Relaxed crystal structures

RbSc(SO4)2 (P-3m1), relaxed in r2SCAN:
{"group": "P-3m1", "cell": {"a": 5.261, "c": 7.983}, "sites": [["Rb", "1a", 0, 0, 0], ["Sc", "1b", 0, 0, 0.5], ["S", "2d", "1/3", "2/3", 0.2778], ["O", "2d", "1/3", "2/3", 0.0967], ["O", "6i", 0.1809, 0.8191, 0.3431]]}

Rb3ScAs2O6 (P-3m1), relaxed in r2SCAN:
{"group": "P-3m1", "cell": {"a": 5.789, "c": 7.285}, "sites": [["Rb", "1a", 0, 0, 0], ["Sc", "1b", 0, 0, 0.5], ["As", "2d", "1/3", "2/3", 0.2261], ["Rb", "2d", "1/3", "2/3", 0.6811], ["O", "6i", 0.1746, 0.8254, 0.3311]]}

Cs2RbScAs2O6 (P-3m1), relaxed in r2SCAN:
{"group": "P-3m1", "cell": {"a": 5.912, "c": 7.458}, "sites": [["Rb", "1a", 0, 0, 0], ["Sc", "1b", 0, 0, 0.5], ["As", "2d", "1/3", "2/3", 0.2413], ["Cs", "2d", "1/3", "2/3", 0.7124], ["O", "6i", 0.1755, 0.8245, 0.3394]]}

Rb2NaScAs2O6 (P-3m1), relaxed in r2SCAN:
{"group": "P-3m1", "cell": {"a": 5.748, "c": 6.659}, "sites": [["Na", "1a", 0, 0, 0], ["Sc", "1b", 0, 0, 0.5], ["As", "2d", "1/3", "2/3", 0.1922], ["Rb", "2d", "1/3", "2/3", 0.6793], ["O", "6i", 0.1723, 0.8277, 0.3068]]}

Rb2KScAs2O6 (P-3m1), relaxed in r2SCAN:
{"group": "P-3m1", "cell": {"a": 5.778, "c": 7.033}, "sites": [["K", "1a", 0, 0, 0], ["Sc", "1b", 0, 0, 0.5], ["As", "2d", "1/3", "2/3", 0.2142], ["Rb", "2d", "1/3", "2/3", 0.6833], ["O", "6i", 0.174, 0.826, 0.3229]]}

Rb2KSc(BO3)2 (P-3m1), relaxed in r2SCAN:
{"group": "P-3m1", "cell": {"a": 5.428, "c": 6.582}, "sites": [["K", "1a", 0, 0, 0], ["Sc", "1b", 0, 0, 0.5], ["B", "2d", "1/3", "2/3", 0.3154], ["Rb", "2d", "1/3", "2/3", 0.7909], ["O", "6i", 0.1857, 0.8143, 0.3113]]}

Rb2NaSc(BO3)2 (P-3m1), relaxed in r2SCAN:
{"group": "P-3m1", "cell": {"a": 5.392, "c": 6.131}, "sites": [["Na", "1a", 0, 0, 0], ["Sc", "1b", 0, 0, 0.5], ["B", "2d", "1/3", "2/3", 0.3003], ["Rb", "2d", "1/3", "2/3", 0.8105], ["O", "6i", 0.1846, 0.8154, 0.2939]]}
